Relaxed point defects in Ta2GaC (P63/mmc)

Each is one defect in a periodic cell, named by the atoms that it adds and removes. Nearby atoms may have rearranged, and its site needn't be the most stable one. Unless it was free, the lattice is the bulk crystal's, which may come from another functional.

One interstitial Cl atom (C18ClGa18Ta36), relaxed in r2SCAN with the lattice free:
73
Lattice="4.7077 8.154 0 4.7077 -8.154 0 0 0 -13.5596" pbc="T T T"
C 4.709 -2.712 -13.553
C 3.156 -0.022 -13.553
C 6.262 -0.022 -13.553
C 1.57 2.705 -13.509
C 4.709 2.713 -13.536
C 7.848 2.705 -13.509
C 3.146 5.42 -13.536
C 6.272 5.42 -13.536
C 4.709 8.142 -13.509
Ta 4.709 -4.519 -12.302
Ta 3.146 -1.821 -12.341
Ta 6.273 -1.821 -12.341
Ta 1.591 0.882 -12.302
Ta 4.709 0.887 -12.341
Ta 7.827 0.882 -12.302
Ta 3.142 3.613 -12.329
Ta 6.277 3.613 -12.329
Ta 4.709 6.328 -12.329
Ga 4.709 -6.354 -10.179
Ga 3.133 -3.61 -10.179
Ga 6.285 -3.61 -10.179
Ga 1.59 -0.938 -10.179
Ga 4.709 -0.918 -10.179
Ga 7.829 -0.938 -10.179
Ga 3.166 1.792 -10.179
Ga 6.252 1.792 -10.179
Ga 4.709 4.518 -10.179
Ta 4.709 -4.519 -8.056
Ta 1.591 0.882 -8.056
Ta 7.827 0.882 -8.056
Ta 3.146 -1.821 -8.017
Ta 6.273 -1.821 -8.017
Ta 4.709 0.887 -8.017
Ta 3.142 3.613 -8.029
Ta 6.277 3.613 -8.029
Ta 4.709 6.328 -8.029
C 4.709 -2.712 -6.805
C 3.156 -0.022 -6.805
C 6.262 -0.022 -6.805
C 1.57 2.705 -6.85
C 4.709 2.713 -6.822
C 7.848 2.705 -6.85
C 3.146 5.42 -6.822
C 6.272 5.42 -6.822
C 4.709 8.142 -6.85
Ta 4.709 -6.354 -5.739
Ta 3.132 -3.635 -5.62
Ta 6.286 -3.635 -5.62
Ta 1.568 -0.926 -5.62
Ta 7.851 -0.926 -5.62
Ta 3.145 1.806 -5.62
Ta 6.274 1.806 -5.62
Ta 4.709 4.518 -5.596
Ta 4.709 -0.918 -5.524
Cl 4.709 -6.354 -3.399
Ga 4.709 -3.846 -3.399
Ga 2.981 -1.916 -3.399
Ga 6.437 -1.916 -3.399
Ga 2.174 0.545 -3.399
Ga 7.244 0.545 -3.399
Ga 4.709 1.077 -3.399
Ga 3.113 3.596 -3.399
Ga 6.305 3.596 -3.399
Ga 4.709 6.361 -3.399
Ta 4.709 -0.918 -1.274
Ta 3.132 -3.635 -1.178
Ta 6.286 -3.635 -1.178
Ta 1.568 -0.926 -1.178
Ta 7.851 -0.926 -1.178
Ta 3.145 1.806 -1.178
Ta 6.274 1.806 -1.178
Ta 4.709 4.518 -1.203
Ta 4.709 -6.354 -1.06
